Relaxed surfaces of ULaO4 (I41/amd)

Miller indices refer to the conventional cell with roughly a = 5.5 Å, c = 11.0 Å. A slab's termination, or an adsorbate's site, needn't be the most stable one. Unless it was free, the lattice is the bulk crystal's, which may come from another functional.

A (112) slab (8 La, 32 O and 8 U atoms, net moment 8 μB), relaxed in r2SCAN with the first 24 atoms held:
48
Lattice="6.6798 0 0 0.0041 7.8284 0 0 0 26.9053" pbc="T T F"
O 4.394 3.814 10.996
O 1.059 5.969 10.992
O 4.28 0.092 11.152
O 0.938 1.852 11.156
U 5.444 1.952 11.874
La 2.105 3.91 11.874
La 5.425 5.867 11.859
U 2.086 7.824 11.859
O 6.588 0.096 12.578
O 3.246 1.856 12.582
O 6.472 3.808 12.742
O 3.136 5.962 12.737
O 5.443 2.052 14.164
O 2.103 7.726 14.168
O 1.988 4.004 14.323
O 5.326 5.764 14.328
La 3.129 1.95 15.031
U 6.47 3.907 15.031
U 3.153 5.864 15.046
La 6.493 7.821 15.046
O 4.297 4.008 15.749
O 0.955 5.768 15.754
O 0.84 2.045 15.909
O 4.18 7.719 15.914
O 3.463 2.299 7.915
O 6.374 3.959 7.87
O 3.037 5.814 7.877
O 0.126 7.479 7.915
La 1.017 1.96 8.69
U 4.407 3.928 8.719
U 1.067 5.846 8.717
La 4.363 7.822 8.696
O 2.05 4.044 9.424
O 5.397 5.731 9.42
O 5.498 1.98 9.597
O 2.158 7.805 9.594
O 6.416 3.88 17.308
O 3.081 5.883 17.311
O 6.518 0.128 17.485
O 3.184 1.816 17.482
U 4.167 0.014 18.188
U 0.827 1.932 18.186
La 4.217 3.9 18.215
La 0.876 5.866 18.209
O 2.198 0.045 19.029
O 5.541 1.9 19.035
O 1.771 3.56 18.99
O 5.113 6.209 18.99
